Relaxed structures from a DFT study of these cases:
- Re (P63/mmc)
- pseudomorphic Re on V(110)

They can include metastable forms and reference structures, such as a clean host or a free molecule. Learned potentials proposed many of the starting structures, and made any amorphous part.

Whole layers (ReV8, net moment 1.2 μB), relaxed in r2SCAN+rVV10 with the first 2 atoms held:
9
Lattice="2.5766 0 0 1.7177 2.4292 0 0 0 36.7" pbc="T T F"
V 0 0 2
V 0.859 1.215 4.104
V 1.717 2.429 6.198
V 3.434 1.213 8.297
V 4.292 2.428 10.41
V 3.434 1.214 12.522
V 2.575 0.001 14.598
V 3.435 1.217 16.72
Re 2.576 0.003 18.764

Whole layers (ReV8), relaxed in PBEsol with the first 2 atoms held:
9
Lattice="2.5623 0 0 1.7082 2.4158 0 0 0 36.4963" pbc="T T F"
V 0 0 1.989
V 0.854 1.208 4.081
V 1.708 2.415 6.152
V 0.854 1.206 8.242
V 1.708 2.413 10.341
V 0.854 1.205 12.441
V 1.708 2.413 14.511
V 0.855 1.205 16.619
Re 1.708 2.413 18.67

Whole layers (ReV8), relaxed in rev-vdW-DF2 with the first 2 atoms held:
9
Lattice="2.5773 0 0 1.7182 2.4299 0 0 0 36.7099" pbc="T T F"
V 0 0 2.001
V 0.859 1.215 4.105
V 0.001 0.002 6.188
V 3.439 1.219 8.289
V 2.581 0.006 10.4
V 3.44 1.221 12.511
V 0.003 0.004 14.593
V 0.861 1.217 16.712
Re 0.002 0.002 18.774

Whole layers (ReV8), relaxed in RPBE with the first 2 atoms held:
9
Lattice="2.6165 0 0 1.7443 2.4669 0 0 0 37.2685" pbc="T T F"
V 0 0 2.031
V 0.872 1.233 4.167
V 2.616 0.001 6.279
V 3.489 1.237 8.411
V 2.617 0.004 10.553
V 3.489 1.237 12.695
V 2.616 0.002 14.806
V 3.488 1.234 16.961
Re 2.616 0 19.019

Whole layers (Re2V8, net moment 1.1 μB), relaxed in r2SCAN+rVV10 with the first 2 atoms held:
10
Lattice="2.5766 0 0 1.7177 2.4292 0 0 0 36.7" pbc="T T F"
V 0 0 2
V 0.859 1.215 4.104
V 2.573 0.003 6.197
V 3.427 1.223 8.302
V 2.564 0.013 10.409
V 3.419 1.231 12.514
V 2.56 0.018 14.613
V 3.418 1.233 16.684
Re 2.558 0.017 18.817
Re 3.416 1.233 21.032

Whole layers (Re2V8), relaxed in PBEsol with the first 2 atoms held:
10
Lattice="2.5623 0 0 1.7082 2.4158 0 0 0 36.4963" pbc="T T F"
V 0 0 1.989
V 0.854 1.208 4.081
V 1.707 2.412 6.151
V 0.852 1.197 8.244
V 1.705 2.399 10.338
V 0.851 1.187 12.431
V 1.704 2.393 14.522
V 0.85 1.185 16.58
Re 1.704 2.394 18.717
Re 0.849 1.187 20.943

Whole layers (Re2V8), relaxed in rev-vdW-DF2 with the first 2 atoms held:
10
Lattice="2.5773 0 0 1.7182 2.4299 0 0 0 36.7099" pbc="T T F"
V 0 0 2
V 0.859 1.215 4.105
V 2.576 0.001 6.187
V 3.434 1.216 8.291
V 2.573 0.001 10.399
V 3.43 1.216 12.503
V 2.57 0.002 14.607
V 3.429 1.218 16.676
Re 2.57 0.003 18.825
Re 3.43 1.218 21.067

Whole layers (Re2V8), relaxed in RPBE with the first 2 atoms held:
10
Lattice="2.6165 0 0 1.7443 2.4669 0 0 0 37.2685" pbc="T T F"
V 0 0 2.031
V 0.872 1.233 4.167
V 2.617 0.002 6.28
V 3.489 1.239 8.42
V 2.616 0.007 10.559
V 3.488 1.242 12.695
V 2.614 0.011 14.831
V 3.485 1.245 16.933
Re 2.613 0.011 19.091
Re 3.485 1.244 21.323

Whole layers (Re3V8, net moment 1.1 μB), relaxed in r2SCAN+rVV10 with the first 2 atoms held:
11
Lattice="2.5766 0 0 1.7177 2.4292 0 0 0 36.7" pbc="T T F"
V 0 0 2
V 0.859 1.215 4.104
V 0.002 0.002 6.198
V 0.865 1.219 8.299
V 0.008 0.009 10.405
V 0.868 1.227 12.52
V 0.014 0.011 14.605
V 0.875 1.224 16.691
Re 2.584 0.014 18.815
Re 3.359 1.288 21.098
Re 2.163 2.134 23.297

Whole layers (Re3V8, net moment 1.1 μB), relaxed in r2SCAN+rVV10 with the first 2 atoms held:
11
Lattice="2.5766 0 0 1.7177 2.4292 0 0 0 36.7" pbc="T T F"
V 0 0 2
V 0.859 1.215 4.104
V 4.291 2.425 6.198
V 0.849 1.201 8.299
V 1.702 2.403 10.404
V 0.838 1.179 12.52
V 4.267 2.392 14.605
V 3.406 1.178 16.691
Re 1.697 2.387 18.815
Re 0.923 1.111 21.098
Re 2.119 0.264 23.297

Whole layers (Re3V8), relaxed in PBEsol with the first 2 atoms held:
11
Lattice="2.5623 0 0 1.7082 2.4158 0 0 0 36.4963" pbc="T T F"
V 0 0 1.989
V 0.854 1.208 4.081
V 2.562 0.003 6.152
V 3.418 1.215 8.243
V 2.564 0.012 10.335
V 3.418 1.224 12.437
V 2.566 0.016 14.514
V 3.423 1.224 16.588
Re 2.564 0.02 18.716
Re 3.308 1.306 21.009
Re 2.124 2.143 23.219

Whole layers (Re3V8), relaxed in rev-vdW-DF2 with the first 2 atoms held:
11
Lattice="2.5773 0 0 1.7182 2.4299 0 0 0 36.7099" pbc="T T F"
V 0 0 2
V 0.859 1.215 4.105
V 2.576 0.001 6.189
V 3.433 1.218 8.292
V 2.572 0.004 10.396
V 3.428 1.22 12.51
V 2.568 0.003 14.599
V 3.428 1.214 16.683
Re 2.563 0.002 18.824
Re 3.305 1.299 21.133
Re 2.12 2.137 23.357

Whole layers (Re3V8), relaxed in RPBE with the first 2 atoms held:
11
Lattice="2.6165 0 0 1.7443 2.4669 0 0 0 37.2685" pbc="T T F"
V 0 0 2.031
V 0.872 1.233 4.167
V 2.616 0 6.281
V 3.488 1.232 8.418
V 4.359 2.466 10.555
V 3.484 1.233 12.7
V 4.357 2.467 14.822
V 3.487 1.232 16.94
Re 2.609 0.001 19.087
Re 3.336 1.338 21.393
Re 2.127 2.194 23.589

Whole layers (ReV8, net moment 1.2 μB), relaxed in r2SCAN+rVV10 with the first 2 atoms held:
9
Lattice="2.5766 0 0 1.7177 2.4292 0 0 0 36.7" pbc="T T F"
V 0 0 2
V 0.859 1.215 4.104
V 0.002 0.001 6.2
V 0.866 1.218 8.301
V 0.014 0.005 10.417
V 0.875 1.221 12.515
V 0.018 0.007 14.6
Re 0.876 1.221 16.747
V 0.016 0.004 18.84

Whole layers (ReV8), relaxed in PBEsol with the first 2 atoms held:
9
Lattice="2.5623 0 0 1.7082 2.4158 0 0 0 36.4963" pbc="T T F"
V 0 0 1.989
V 0.854 1.208 4.081
V 2.562 0 6.152
V 3.416 1.208 8.242
V 2.561 0 10.343
V 3.415 1.208 12.426
V 2.56 0.001 14.503
Re 3.414 1.209 16.648
V 2.56 0.001 18.739

Whole layers (ReV8), relaxed in rev-vdW-DF2 with the first 2 atoms held:
9
Lattice="2.5773 0 0 1.7182 2.4299 0 0 0 36.7099" pbc="T T F"
V 0 0 2.001
V 0.859 1.215 4.105
V 1.718 2.429 6.189
V 0.859 1.214 8.291
V 1.718 2.429 10.405
V 0.86 1.214 12.501
V 1.718 2.428 14.589
Re 0.862 1.216 16.747
V 0.003 0.001 18.853

Whole layers (ReV8), relaxed in RPBE with the first 2 atoms held:
9
Lattice="2.6165 0 0 1.7443 2.4669 0 0 0 37.2685" pbc="T T F"
V 0 0 2.031
V 0.872 1.233 4.167
V 2.616 0 6.281
V 3.489 1.236 8.418
V 2.614 0.001 10.564
V 3.488 1.236 12.694
V 2.614 0.003 14.812
Re 3.487 1.238 16.984
V 2.615 0.005 19.091
